Relaxed structures from a DFT study of these cases:
- Sc on Al's site in ScAl (Pm-3m)
- Al on Sc's site in ScAl (Pm-3m)
- interstitial Sc in ScAl (Pm-3m)
- Sc vacancy in ScAl (Pm-3m)
- Al vacancy in ScAl (Pm-3m)
- Sc on Al's site paired with interstitial Al in ScAl (Pm-3m)

They can include metastable forms and reference structures, such as a clean host or a free molecule. Learned potentials proposed many of the starting structures, and made any amorphous part.

A periodic cell (Al55Sc53), relaxed in r2SCAN:
108
Lattice="10.111 10.111 0 10.111 0 10.111 10.111 -10.111 0" pbc="T T T"
Al 6.74 -3.37 0.015
Al 10.115 -3.366 0.003
Al 13.477 -3.367 0.004
Al 16.852 -3.371 0.015
Al 6.746 0.003 0.004
Al 16.847 0.003 0.004
Al 6.746 3.366 0.003
Al 16.847 3.365 0.003
Al 10.115 6.734 0.002
Al 13.478 6.734 0.003
Al 10.167 -10.057 0.054
Al 10.164 -6.795 0.051
Al 13.426 -6.796 0.053
Al 3.313 0.056 0.055
Al 11.794 -8.423 1.687
Sc 8.45 -5.08 1.684
Sc 11.796 -5.085 1.685
Sc 15.142 -5.081 1.684
Sc 5.029 -1.66 1.685
Sc 8.425 -1.687 1.685
Sc 11.796 -1.685 1.685
Sc 15.168 -1.687 1.685
Sc 18.563 -1.661 1.684
Sc 5.029 1.685 1.685
Sc 8.427 1.685 1.685
Sc 11.796 1.685 1.685
Sc 15.165 1.685 1.685
Sc 18.566 1.685 1.685
Sc 8.424 5.056 1.685
Sc 11.796 5.054 1.685
Sc 15.168 5.056 1.685
Sc 11.796 8.45 1.685
Al 13.425 -10.056 3.315
Al 10.163 -6.793 3.319
Al 13.428 -6.795 3.317
Al 20.277 0.053 3.316
Al 6.74 -3.37 3.354
Al 10.115 -3.367 3.366
Al 13.478 -3.367 3.365
Al 16.852 -3.371 3.354
Al 6.746 0.003 3.366
Al 10.11 -0.002 3.372
Al 13.482 -0.002 3.372
Al 16.847 0.003 3.365
Al 6.746 3.366 3.367
Al 10.109 3.372 3.373
Al 13.483 3.372 3.373
Al 16.847 3.366 3.366
Al 10.114 6.735 3.367
Al 13.479 6.734 3.367
Sc 15.142 -8.427 5.03
Sc 11.797 -5.08 5.031
Sc 15.152 -5.071 5.04
Sc 18.552 -1.671 5.04
Sc 21.908 -1.662 5.03
Sc 18.561 1.684 5.031
Sc 21.907 1.685 5.029
Sc 18.551 5.041 5.041
Sc 15.151 8.441 5.039
Sc 18.53 -5.05 5.061
Sc 8.42 -1.692 5.06
Sc 11.796 -1.688 5.057
Sc 15.172 -1.692 5.06
Sc 8.424 1.684 5.057
Sc 11.796 1.685 5.055
Sc 15.168 1.684 5.057
Sc 11.796 5.057 5.057
Sc 15.173 5.061 5.061
Al 16.852 -10.098 6.74
Al 16.852 -6.756 6.74
Al 10.126 -3.371 6.741
Al 13.468 -3.37 6.741
Al 16.851 -3.369 6.741
Al 20.236 -3.371 6.74
Al 23.579 -3.371 6.74
Al 10.114 0.002 6.735
Al 13.478 0.002 6.735
Al 16.851 0.013 6.741
Al 20.226 0.002 6.745
Al 23.589 0.003 6.745
Al 10.113 3.367 6.735
Al 13.479 3.367 6.735
Al 16.851 3.354 6.741
Al 20.225 3.367 6.745
Al 23.59 3.366 6.745
Al 16.851 6.742 6.741
Sc 18.561 -8.428 8.45
Sc 15.173 -5.051 8.42
Sc 18.551 -5.07 8.441
Sc 21.907 -5.081 8.449
Sc 15.15 -1.669 8.442
Sc 18.531 -1.692 8.42
Sc 21.907 -1.688 8.424
Sc 25.283 -1.691 8.421
Sc 11.796 1.685 8.45
Sc 18.535 1.684 8.424
Sc 21.907 1.685 8.426
Sc 25.279 1.684 8.424
Sc 15.151 5.04 8.441
Sc 18.53 5.061 8.419
Sc 21.907 5.056 8.423
Sc 18.552 8.441 8.442
Sc 11.796 -1.661 8.451
Sc 15.141 1.684 8.451
Al 20.221 -0.002 10.109
Al 23.593 -0.002 10.109
Al 20.22 3.372 10.108
Al 23.594 3.371 10.109

A periodic cell (Al53Sc55), relaxed in r2SCAN:
108
Lattice="10.111 10.111 0 10.111 0 10.111 10.111 -10.111 0" pbc="T T T"
Al 10.111 -6.85 -0.001
Al 3.389 -3.389 0
Al 13.489 -3.378 0
Sc -0.001 -0.001 -0.001
Al 3.26 0 0
Al 6.754 0.001 -0.001
Al 10.11 0 -0.001
Al 13.467 0 0
Al 16.961 0 -0.001
Al 3.388 3.389 0
Al 6.732 3.378 -0.001
Al 10.111 3.356 -0.001
Al 13.488 3.377 0
Sc 11.832 -8.389 1.723
Sc 8.436 -5.062 1.673
Sc 11.784 -5.061 1.673
Sc 15.166 -5.056 1.695
Sc 5.049 -1.674 1.673
Sc 8.42 -1.69 1.689
Sc 11.8 -1.69 1.689
Sc 15.173 -1.674 1.673
Sc 18.497 -1.724 1.722
Sc 5.048 1.674 1.673
Sc 8.42 1.69 1.689
Sc 11.8 1.69 1.69
Sc 15.173 1.674 1.673
Sc 18.498 1.723 1.722
Sc 8.437 5.062 1.673
Sc 11.784 5.062 1.673
Sc 15.166 5.055 1.695
Sc 11.833 8.388 1.722
Al 20.22 -0.001 3.259
Al 10.11 -6.722 3.388
Al 13.493 -6.728 3.382
Al 6.742 -3.368 3.367
Al 10.109 -3.377 3.377
Al 13.479 -3.368 3.367
Al 16.839 -3.384 3.383
Al 3.388 -0.001 3.388
Al 6.732 0 3.377
Al 10.109 -0.001 3.355
Al 13.489 -0.001 3.377
Al 16.833 0 3.389
Al 6.743 3.368 3.368
Al 10.11 3.378 3.377
Al 13.478 3.368 3.367
Al 16.839 3.383 3.383
Al 10.109 6.722 3.389
Al 13.494 6.728 3.382
Sc 18.547 -1.674 5.049
Sc 21.895 -1.674 5.048
Sc 18.548 1.674 5.049
Sc 21.895 1.673 5.048
Sc 15.166 -8.415 5.054
Sc 11.806 -5.055 5.055
Sc 15.166 -5.056 5.055
Sc 18.526 -5.056 5.056
Sc 8.436 -1.674 5.062
Sc 11.784 -1.674 5.061
Sc 15.166 -1.696 5.055
Sc 8.437 1.673 5.061
Sc 11.783 1.673 5.061
Sc 15.166 1.696 5.054
Sc 11.806 5.056 5.055
Sc 15.166 5.055 5.055
Sc 18.526 5.056 5.055
Sc 15.166 8.415 5.055
Al 16.838 -6.729 6.727
Al 10.111 -3.389 6.722
Al 13.493 -3.383 6.727
Al 16.853 -3.368 6.743
Al 20.222 -3.377 6.733
Al 23.59 -3.368 6.742
Al 6.721 0.001 6.721
Al 13.499 0 6.721
Al 16.843 0 6.732
Al 23.599 0 6.732
Al 10.111 3.389 6.721
Al 13.492 3.383 6.726
Al 16.853 3.368 6.742
Al 20.222 3.378 6.733
Al 23.589 3.368 6.742
Al 16.837 6.727 6.728
Al 20.221 -0.001 6.754
Al 10.111 0 6.85
Sc 18.499 -8.388 8.387
Sc 15.165 -5.056 8.414
Sc 18.548 -5.062 8.436
Sc 21.895 -5.062 8.437
Sc 11.834 -1.723 8.388
Sc 15.159 -1.673 8.437
Sc 18.531 -1.69 8.42
Sc 21.912 -1.69 8.421
Sc 25.283 -1.673 8.437
Sc 11.833 1.723 8.387
Sc 15.159 1.674 8.436
Sc 18.531 1.69 8.42
Sc 21.912 1.689 8.42
Sc 25.283 1.674 8.437
Sc 15.165 5.055 8.414
Sc 18.548 5.061 8.437
Sc 21.895 5.062 8.437
Sc 18.498 8.388 8.387
Al 16.832 -6.722 10.11
Al 16.843 -3.378 10.11
Al 20.221 -3.356 10.11
Al 16.832 6.721 10.109
Al 20.221 6.851 10.11
